Relaxed structures: ScTa on amorphous ZrO2

The learned potential PET-MAD made the oxide and the electrode by melting and quenching. DFT then relaxed the atoms toward forces of 0.1 eV/Å.

A periodic stack of oxide and electrode (O84Sc28Ta28Zr42), relaxed in r2SCAN:
182
Lattice="10.5 0 0 0 10.5 0 0 0 25.5799" pbc="T T T"
Zr 3.781 10.477 0.265
Zr 7.764 1.812 0.426
Zr 6.499 8.634 0.397
Zr 3.404 3.443 0.524
O 7.275 3.875 0.902
O 10.033 4.882 1.058
O 5.772 6.789 1.093
O 9.603 2.398 1.209
O 1.637 2.715 1.178
O 6.83 0.039 1.27
Zr 9.491 6.783 1.252
O 1.981 10.338 1.263
O 4.342 1.636 1.485
O 2.421 7.508 1.516
O 4.753 9.113 1.602
O 3.771 4.881 1.945
O 8.035 8.351 1.858
O 10.21 10.421 2.014
Zr 4.139 7.158 2.361
O 7.639 1.826 2.639
Zr 8.624 3.799 2.573
Zr 1.429 8.845 2.661
Zr 0.986 1.703 2.753
Zr 8.332 10.118 2.792
O 8.392 5.868 2.906
O 10.493 7.445 2.928
Zr 5.554 1.19 3.092
O 10.295 3.107 3.602
O 3.2 8.491 3.741
O 5.491 3.051 3.777
O 2.407 2.653 3.927
Zr 3.573 4.289 3.922
O 1.44 10.492 4.059
O 4.865 6.25 4.207
O 6.792 10.356 4.174
Zr 8.955 7.1 4.408
O 9.34 9.211 4.385
O 2.231 5.617 4.472
O 4.33 0.71 4.724
O 8.079 3.822 4.688
Zr 3.238 9.705 5.341
O 7.271 7.743 5.404
Zr 9.937 3.614 5.603
O 10.046 5.897 5.56
Zr 6.34 3.267 5.68
O 1.351 8.343 5.816
Zr 0.083 10.104 5.834
O 4.193 3.748 5.852
O 10.041 1.568 5.965
Zr 5.528 6.875 6.037
Zr 1.634 6.386 6.175
Zr 6.851 9.953 6.238
O 4.911 8.921 6.39
Zr 2.705 2.365 6.505
O 1.304 3.978 6.495
O 2.02 0.338 6.587
O 7.04 1.566 6.622
O 6.44 5.113 6.621
O 8.754 9.792 6.896
O 3.579 6.374 7.044
O 9.203 3.604 7.511
Sc 4.535 4.495 7.77
Sc 8.891 1.403 7.922
Sc 7.653 4.685 8.415
Sc 0.71 4.094 8.49
Sc 8.829 8.475 8.54
Sc 1.796 0.101 8.644
Ta 5.86 1.901 8.582
Sc 4.947 9.366 8.662
Sc 3.519 6.758 9.276
Ta 3.234 2.454 9.38
Ta 6.542 7.03 9.976
Ta 7.329 10.279 10.22
Ta 5.406 4.139 10.392
Sc 0.668 7.121 10.391
Ta 10.107 10.125 10.483
Ta 7.504 2.416 10.935
Ta 4.725 0.715 10.981
Sc 10.368 2.717 11.031
Ta 2.57 9.249 10.967
Sc 2.428 4.43 11.329
Sc 8.836 5.285 11.286
Ta 5.42 8.693 11.651
Ta 8.318 8.252 11.927
Sc 2.027 1.332 12.213
Ta 3.22 7.007 12.369
Ta 4.908 2.743 12.746
Sc 6.102 5.674 12.775
Ta 9.493 0.66 12.865
Ta 6.728 0.6 13.121
Sc 0.708 8.521 13.186
Ta 8.139 3.483 13.48
Ta 0.868 5.649 13.532
Sc 3.709 9.871 13.771
Ta 3.491 4.59 14.118
Ta 0.618 3.057 14.224
Ta 8.695 6.366 14.241
Sc 6.16 8.112 14.556
Ta 0.878 0.425 14.944
Sc 8.736 9.249 14.943
Ta 3.185 1.982 15.058
Ta 5.962 3.014 15.248
Ta 3.605 7.063 15.173
Ta 8.652 1.605 15.408
Ta 6.199 5.642 15.824
Sc 5.911 0.272 16.039
Ta 9.289 4.429 15.952
Sc 0.713 7.301 16.264
Sc 2.269 4.667 16.694
Ta 0.437 2.366 16.995
Sc 2.692 9.742 17.007
Sc 8.057 7.167 17.402
Sc 10.004 10.187 17.506
Sc 7.445 3.066 17.734
Sc 5.104 7.983 17.903
Sc 4.215 2.167 17.967
O 1.223 6.093 17.972
O 3.329 4.096 18.312
Sc 5.131 5.032 18.638
Zr 10.195 4.93 18.77
O 3.475 9.148 18.883
Zr 7.089 10.404 18.886
O 0.766 3.13 19.055
O 9.071 6.615 19.111
O 6.941 8.306 19.05
O 4.202 6.667 19.338
Zr 2.298 7.264 19.289
O 2.79 1.558 19.406
O 9.201 10.281 19.391
O 5.302 0.864 19.52
O 7.617 1.986 19.495
Zr 9.649 2.015 19.801
Zr 2.681 3.481 20.243
Zr 3.612 0.041 20.431
Zr 5.848 2.723 20.546
O 6.375 4.986 20.513
Zr 7.685 6.865 20.525
O 9.3 3.949 20.641
O 1.79 5.371 20.624
O 1.381 8.209 20.865
Zr 10.334 9.659 21.029
O 5.939 7.454 21.427
O 8.861 8.362 21.512
O 1.785 0.068 21.66
O 9.584 1.023 21.717
O 4.193 1.551 21.924
O 4.124 4.084 21.891
O 6.778 10.323 21.876
O 1.651 3.043 22.038
O 3.939 9.169 22.008
O 7.199 2.44 22.19
Zr 5.167 5.805 22.308
O 8.422 6.115 22.349
Zr 8.564 4.071 22.541
Zr 1.704 5.136 22.765
O 3.237 6.6 22.792
Zr 2.131 8.431 22.799
Zr 5.813 8.892 22.845
Zr 8.104 0.72 23.126
Zr 2.241 1.448 23.077
O 0.729 6.911 23.211
O 10.479 9.378 23.234
O 6.591 4.553 23.322
Zr 5.335 2.69 23.377
O 10.333 4.534 23.476
Zr 9.263 7.627 23.538
O 5.707 6.93 23.991
O 7.607 8.95 24.045
O 8.764 2.778 24.26
O 2.33 9.856 24.341
O 6.492 1.398 24.447
O 0.776 1.55 24.458
O 3.682 1.758 24.577
O 2.095 4.185 24.66
O 5.079 9.501 24.666
O 4.848 4.145 24.897
O 8.941 0.353 25.064
Zr 0.124 3.418 25.236
O 8.199 6.548 25.173
Zr 6.446 5.408 25.305
Zr 0.321 10.173 25.321
O 10.307 8.183 25.577

A periodic stack of oxide and electrode (O84Sc28Ta28Zr42), relaxed in r2SCAN:
182
Lattice="10.5 0 0 0 10.5 0 0 0 25.114" pbc="T T T"
O 4.288 0.009 0.096
Zr 7.79 2.519 0.108
Zr 3.217 8.828 0.085
Zr 8.04 9.441 0.067
O 3.93 3.354 0.297
O 0.567 1.141 0.549
O 4.007 6.658 0.631
O 6.339 4.721 0.815
O 8.427 0.768 0.932
O 5.9 1.859 0.936
Zr 2.054 2.57 0.86
O 1.79 7.53 1.237
O 6.292 9.168 1.206
O 7.59 6.929 1.251
O 2.03 4.54 1.648
O 9.211 9.12 1.845
Zr 8.363 5.119 1.939
O 10.277 5.883 2.046
Zr 5.099 0.206 2.128
O 3.339 1.512 2.128
O 8.256 3.01 2.073
Zr 5.115 3.74 2.089
O 3.701 9.082 2.191
Zr 9.923 0.74 2.295
Zr 3.488 6.968 2.647
Zr 0.216 7.928 2.729
O 0.836 2.406 2.771
Zr 7.222 8.266 2.895
O 0.933 9.978 3.002
O 4.172 5.1 3.247
O 5.442 7.26 3.162
Zr 0.775 4.477 3.319
O 6.842 4.811 3.429
O 6.668 10.183 3.426
O 5.74 2.462 3.601
O 1.732 6.699 3.81
O 8.969 7.494 3.801
Zr 2.357 0.872 3.868
O 9.326 4.355 3.908
O 8.985 1.197 4.06
Zr 7.764 2.866 4.162
O 4.272 0.268 4.452
O 2.899 2.717 4.59
Zr 5.87 6.004 4.874
O 6.738 8.081 5.032
O 1.033 4.473 5.324
Zr 6.109 10.116 5.429
O 1.03 0.958 5.459
Zr 4.62 2.433 5.617
O 7.787 5.925 5.947
O 4.066 6.553 5.934
Zr 8.731 7.93 5.882
O 5.535 4.27 6.012
O 6.453 1.527 6.058
O 8.656 2.902 6.073
Zr 1.968 6.268 6.088
Zr 9.545 0.802 6.221
Sc 9.57 4.804 6.18
O 10.394 6.778 6.196
Sc 1.714 2.804 6.432
O 8.045 9.864 6.423
O 3.322 1.285 6.861
O 2.038 8.202 6.998
O 5.436 9.451 7.182
Zr 1.692 10.262 7.23
Sc 4.084 8.066 7.546
Sc 4.38 4.932 7.66
Sc 7.615 2.64 7.883
Sc 7.212 5.881 7.938
Sc 0.268 7.332 8.248
Sc 7.089 9.344 8.441
Sc 3.393 1.881 8.833
Ta 1.715 4.557 8.795
Ta 0.469 1.891 9.137
Ta 9.603 4.556 9.377
Ta 2.944 6.467 9.996
Ta 8.271 7.053 10.198
Ta 5.382 7.248 10.174
Sc 9.805 9.668 10.285
Ta 7.066 4.284 10.38
Sc 2.975 9.391 10.475
Sc 6.092 1.237 10.848
Ta 8.873 2.132 10.942
Sc 4.381 4.162 10.988
Ta 0.488 6.669 11.098
Sc 1.284 3.822 11.628
Ta 6.91 9.052 11.59
Ta 0.638 0.963 12.03
Sc 3.502 1.341 12.214
Ta 9.049 4.948 12.228
Sc 6.348 6.185 12.749
Ta 3.171 6.37 12.837
Ta 9.12 7.829 12.851
Ta 1.435 8.752 12.918
Ta 7.095 3.027 13.037
Ta 8.497 0.245 13.167
Ta 4.551 8.76 13.243
Ta 9.67 2.866 14.032
Sc 0.647 5.719 14.104
Ta 1.804 2.629 14.338
Sc 4.472 3.638 14.266
Ta 5.864 0.739 14.376
Ta 7.001 8.573 14.595
Ta 0.328 0.243 14.729
Ta 3.005 0.196 14.736
Ta 8.379 5.96 14.98
Ta 2.46 7.896 15.229
Ta 9.938 8.237 15.497
Sc 5.139 6.497 15.594
Sc 7.181 3.523 16.052
Sc 8.327 0.24 16.237
Sc 2.446 4.795 16.392
Ta 4.79 9.593 16.358
Sc 0.237 2.805 17.027
Sc 3.439 2.042 17.068
Sc 7.394 7.568 17.28
Sc 1.429 9.984 17.335
Sc 10.331 6.305 17.645
O 7.091 3.211 18.146
O 5.337 6.696 18.131
Sc 3.086 7.106 18.115
Zr 6.131 1.137 18.244
O 8.054 0.359 18.289
O 3.202 4.916 18.35
Zr 5.311 4.667 18.578
O 4.56 2.458 18.827
O 10.433 2.941 19.109
O 0.32 10.183 19.117
O 1.293 6.659 19.206
O 7.496 8.152 19.337
Zr 5.339 8.602 19.263
O 9.441 5.307 19.448
Zr 1.434 4.564 19.513
Zr 8.422 3.407 19.773
Zr 8.864 9.823 19.834
O 5.46 0.048 19.86
O 3.537 7.837 20.032
O 6.878 5.05 20.093
Zr 1.497 8.643 20.193
Zr 0.842 1.369 20.341
O 2.611 0.186 20.399
O 2.42 2.876 20.516
Zr 8.298 6.586 20.52
O 9.09 1.422 20.597
O 9.855 8.051 20.61
Zr 4.133 1.451 20.706
O 6.548 2.399 20.803
O 4.417 5.138 20.856
O 5.731 7.81 21.308
O 7.649 9.958 21.536
O 0.766 4.646 21.683
O 0.404 10.043 21.738
O 8.377 3.91 21.849
Zr 5.979 4.166 21.911
Zr 3.9 6.809 21.924
O 1.937 7.59 21.985
Zr 7.777 1.426 22.254
O 0.785 2.054 22.255
O 4.78 0.429 22.446
O 4.269 2.929 22.351
O 9.009 6.517 22.416
Zr 2.26 3.527 22.616
Zr 0.057 8.054 22.739
Zr 5.988 9.263 22.69
Zr 9.8 4.749 23.217
O 5.829 5.679 23.206
O 2.981 5.43 23.335
O 6.532 2.773 23.52
O 4.421 8.081 23.635
Zr 0.589 0.597 23.664
O 9.138 1.86 23.688
O 6.947 0.256 23.918
O 2.536 1.754 24.021
O 7.069 8.058 23.961
O 9.646 9.432 23.952
O 0.349 6.468 24.087
O 1.709 9.374 24.089
Zr 4.725 1.732 24.194
O 1.055 3.935 24.372
O 8.78 4.39 24.991
Zr 5.98 6.591 24.965
Zr 1.944 5.739 25.061

A periodic stack of oxide and electrode (O84Sc28Ta28Zr42), relaxed in r2SCAN:
182
Lattice="10.5 0 0 0 10.5 0 0 0 24.9456" pbc="T T T"
O 4.428 1.966 0.158
O 2.522 10.142 0.207
O 5.194 8.521 0.374
Zr 9.866 3.492 0.514
Zr 6.887 5.205 0.515
Zr 9.043 8.556 0.456
O 8.457 1.889 0.576
O 1.264 2.35 0.56
Zr 6.434 1.83 1.079
O 0.054 10.205 1.103
O 7.737 7.086 1.333
O 2.549 7.359 1.272
O 0.268 5.089 1.367
O 5.086 5.819 1.404
O 2.858 4.009 1.542
O 10.402 7.76 1.674
O 5.329 0.23 1.782
O 7.886 9.686 1.756
O 8.374 4.532 1.925
O 6.122 3.657 1.957
Zr 1.651 9.16 2.043
Zr 6.117 8.68 2.349
Zr 1.873 5.739 2.35
Zr 9.237 0.694 2.523
O 10.136 2.548 2.516
Zr 9.266 6.267 2.715
Zr 1.762 2.438 2.835
O 2.313 0.425 3.004
Zr 4.41 4.373 3.007
O 4.026 8.913 2.981
O 7.382 1.645 3.125
O 3.962 2.346 3.162
Zr 4.361 0.473 3.748
Zr 7.516 3.616 3.705
O 0.492 6.06 3.775
O 2.255 4.148 3.89
O 3.541 6.155 3.899
O 6.051 7.299 3.86
O 1.476 8.52 3.984
O 6.123 9.889 4.116
O 8.922 7.704 4.211
O 9.211 0.285 4.523
O 5.792 4.154 4.544
O 8.439 5.255 4.506
O 1.133 1.974 4.793
Zr 3.892 7.957 4.796
Zr 0.827 10.468 4.766
Zr 7.331 0.568 5.348
Zr 0.131 7.219 5.408
O 5.279 1.496 5.46
Zr 7.236 7.254 5.534
O 3.265 9.988 5.452
O 7.853 2.778 5.719
Zr 2.685 5.139 5.707
O 2.241 7.18 6.125
O 0.24 9.098 6.239
O 0.492 5.132 6.274
O 5.256 7.723 6.422
O 7.466 9.192 6.352
Sc 0.844 2.942 6.567
Zr 5.899 3.351 6.58
Zr 8.846 4.705 6.691
O 6.847 5.465 6.807
O 9.025 6.927 6.775
Sc 3.794 0.907 6.898
O 4.269 4.692 6.876
Sc 1.997 8.871 7.416
Sc 9.194 9.459 7.554
Sc 5.153 6.225 7.942
O 4.655 2.395 7.957
Sc 5.922 9.137 8.01
Sc 8.489 2.01 8.069
Sc 1.099 5.888 8.308
Sc 3.216 3.642 8.628
Sc 8.659 6.802 8.899
Sc 0.823 1.195 9.229
Sc 5.843 1.399 9.322
Ta 9.891 3.942 9.682
Ta 3.026 10.183 9.721
Ta 3.288 7.579 9.894
Ta 0.589 8.49 10.024
Sc 6.971 4.175 10.161
Ta 7.895 9.433 10.376
Ta 6.065 7.2 10.861
Ta 9.1 1.489 11.037
Ta 3.829 5.434 11.139
Ta 5.108 9.819 11.232
Ta 0.992 5.847 11.343
Sc 8.64 6.405 11.717
Sc 3.71 2.411 11.817
Ta 1.511 0.466 12.085
Ta 6.525 1.749 12.245
Ta 0.594 3.184 12.168
Ta 9.865 9.097 12.386
Sc 2.332 8.184 12.544
Ta 5.704 4.934 12.872
Ta 7.055 9.419 13.04
Sc 8.281 3.809 13.186
Ta 4.873 7.559 13.532
Ta 9.696 1.29 13.803
Ta 4.297 10.481 13.854
Sc 2.721 4.941 13.997
Sc 10.384 6.768 14.193
Ta 7.333 6.682 14.41
Ta 2.196 1.845 14.48
Ta 4.905 2.83 14.539
Ta 0.939 9.748 14.578
Ta 7.01 1.077 14.797
Ta 0.132 3.88 14.982
Ta 8.806 9.18 15.3
Ta 6.098 8.881 15.734
Sc 3.105 8.735 16.083
Sc 5.023 5.939 16.297
Sc 7.872 3.513 16.4
Sc 0.012 1.394 16.649
Sc 4.554 1.021 16.748
Sc 1.309 6.093 16.679
Ta 2.414 3.289 16.772
Sc 8.502 6.549 17.126
Sc 7.515 0.599 17.452
Sc 0.147 8.872 17.633
O 1.985 7.711 17.84
O 3.475 9.963 17.859
O 9.017 2.067 17.995
O 8.122 4.606 18.247
O 0.51 0.203 18.317
O 1.584 4.906 18.317
O 3.839 2.376 18.366
O 4.972 5.957 18.44
Zr 10.185 3.976 18.594
Zr 2.4 0.904 18.853
O 7.63 7.085 18.935
Zr 3.887 7.998 18.87
Zr 3.554 4.451 19.089
O 7.392 0.547 19.619
Zr 6.765 5.389 19.585
Zr 7.356 8.922 19.614
Zr 9.572 0.864 19.748
Zr 0.915 6.888 19.774
Zr 5.627 1.722 19.912
O 5.545 3.739 20.042
O 9.508 9.16 19.987
O 10.258 5.345 20.23
O 2.907 6.331 20.163
O 2.382 8.906 20.215
O 5.359 8.425 20.261
O 9.917 2.803 20.418
O 3.952 0.794 20.476
O 1.265 0.971 20.657
O 2.454 3.722 20.741
O 5.348 5.905 21.32
O 7.807 5.143 21.467
O 9.021 0.52 21.719
Zr 0.968 2.772 21.718
O 0.187 7.345 21.65
Zr 2.71 10.135 21.689
O 6.791 2.259 21.848
O 7.469 8.512 21.76
Zr 2.958 5.393 22.133
Zr 5.575 7.734 22.188
Zr 9.536 9 22.159
Zr 6.128 4.144 22.418
Zr 9.597 5.708 22.421
O 0.923 4.693 22.654
O 4.166 3.824 22.765
O 0.99 9.747 22.78
O 4.432 9.675 22.777
O 3.644 7.232 22.895
O 2.217 1.697 23.114
Zr 8.063 1.411 23.277
O 10.079 2.272 23.498
O 9.188 7.48 23.639
O 6.011 6.167 23.829
O 9.177 10.123 23.986
O 8.899 4.82 24.189
Zr 0.739 0.58 24.299
O 6.493 0.595 24.282
O 6.655 3.463 24.308
O 2.895 5.241 24.288
Zr 3.013 3.182 24.542
Zr 4.514 10.364 24.699
Zr 4.023 6.805 24.925
